Relaxed structures: Cmc21 Sr2Nb2O7(010) on P4mm BaTiO3(110)

1 cell of Sr2Nb2O7(010) on 1 of BaTiO3(110), with [100] along [001]; the film is strained by +1.9% and −1.6% in the plane and −0.1% along its normal. The learned potential PET-MAD placed the film on the substrate, for up to three pairs of terminations. DFT then relaxed up to 6 Å on each side of the interface, with the rest of the substrate held and the rest of the film rigid, and the same atoms of each slab alone.

The interface (7 Ba, 8 Nb, 49 O, 8 Sr and 7 Ti atoms), relaxed in r2SCAN+rVV10:
79
Lattice="4.0379 0 0 0 5.6231 0 0 0 60.48" pbc="T T F"
O 1.973 1.396 7.432
Ba 4.036 5.618 8.453
O 3.964 2.929 8.615
Ti 2.059 2.592 8.696
O 1.956 4.353 9.939
O 1.985 1.456 10.103
Ti 2.103 5.542 11.409
O 3.947 5.612 11.407
Ba 0.016 2.79 11.452
O 1.974 1.406 12.835
O 1.974 4.217 12.835
Ba 0.013 0 14.24
Ti 2.087 2.812 14.24
O 3.953 2.812 14.24
O 1.974 1.406 15.646
O 1.974 4.217 15.646
Ti 2.087 0 17.052
O 3.953 0 17.052
Ba 0.013 2.812 17.052
O 1.974 1.406 18.458
O 1.974 4.217 18.458
Ba 0.013 0 19.863
Ti 2.087 2.812 19.863
O 3.953 2.812 19.863
O 1.97 1.445 21.241
O 1.976 4.238 21.316
Ba 0.018 2.827 22.619
O 3.934 0.026 22.685
Ti 2.113 5.588 22.711
O 1.977 1.516 23.97
O 1.935 4.453 24.239
Ti 2.091 2.734 25.279
O 3.944 2.961 25.343
Ba 4.027 0.097 25.921
O 1.95 1.659 26.713
O 3.968 4.019 28.284
O 3.969 1.11 28.857
Sr 1.948 2.515 28.951
Nb 3.965 5.161 29.723
O 1.949 4.996 30.04
O 3.968 3.282 31.06
O 3.969 0.438 31.652
Nb 3.965 2.166 32.532
O 1.95 2.081 32.742
Sr 1.948 4.959 32.673
O 3.971 3.631 33.848
O 3.967 0.825 34.289
O 1.949 4.888 35.381
Sr 1.948 2.178 35.462
Nb 3.965 5.015 35.611
O 3.966 3.262 36.512
O 3.968 0.498 37.064
O 1.949 2.184 38.115
Nb 3.967 2.373 38.39
O 3.968 3.877 39.401
Sr 1.949 5.396 39.564
O 3.968 1.173 39.808
O 1.95 3.981 41.642
Sr 3.968 2.579 41.888
O 1.948 1.06 42.046
Nb 1.948 5.181 43.06
O 3.968 4.997 43.335
O 1.947 3.315 44.391
O 1.949 0.453 44.938
Nb 1.949 2.205 45.84
Sr 3.968 4.988 45.986
O 3.969 2.079 46.069
O 1.952 3.631 47.166
O 1.948 0.825 47.607
O 3.969 4.893 48.716
Sr 3.974 2.16 48.799
Nb 1.968 4.988 48.923
O 1.949 3.26 49.823
O 1.95 0.477 50.389
O 3.97 2.249 51.434
Nb 1.958 2.418 51.781
Sr 3.973 5.413 52.383
O 1.955 3.982 52.675
O 1.953 1.133 53.062

The strained slab of Cmc21 Sr2Nb2O7(010) alone (8 Nb, 28 O and 8 Sr atoms), relaxed in r2SCAN+rVV10:
44
Lattice="4.0379 0 0 0 5.6231 0 0 0 38.4" pbc="T T F"
O 3.97 3.924 6.863
O 3.971 1.139 7.257
Sr 1.952 2.573 7.525
Nb 3.972 5.199 8.152
O 1.951 5.036 8.499
O 3.969 3.295 9.551
O 3.97 0.449 10.104
Nb 3.97 2.164 11.011
Sr 1.951 4.96 11.129
O 1.951 2.077 11.212
O 3.972 3.629 12.321
O 3.968 0.823 12.763
Sr 1.948 2.176 13.936
O 1.95 4.886 13.854
Nb 3.966 5.014 14.085
O 3.967 3.26 14.986
O 3.969 0.496 15.537
O 1.95 2.183 16.588
Nb 3.968 2.372 16.863
O 3.969 3.876 17.874
Sr 1.95 5.395 18.038
O 3.969 1.171 18.282
O 1.951 3.979 20.116
Sr 3.969 2.578 20.361
O 1.949 1.059 20.519
Nb 1.949 5.18 21.533
O 3.968 4.996 21.808
O 1.947 3.314 22.864
O 1.95 0.451 23.411
Nb 1.95 2.203 24.314
O 3.969 2.077 24.542
Sr 3.969 4.987 24.459
O 1.953 3.629 25.639
O 1.949 0.823 26.081
O 3.97 4.891 27.189
Sr 3.975 2.159 27.273
Nb 1.968 4.986 27.396
O 1.95 3.259 28.296
O 1.95 0.475 28.862
O 3.971 2.248 29.907
Nb 1.959 2.417 30.255
Sr 3.974 5.412 30.856
O 1.956 3.981 31.148
O 1.954 1.132 31.536
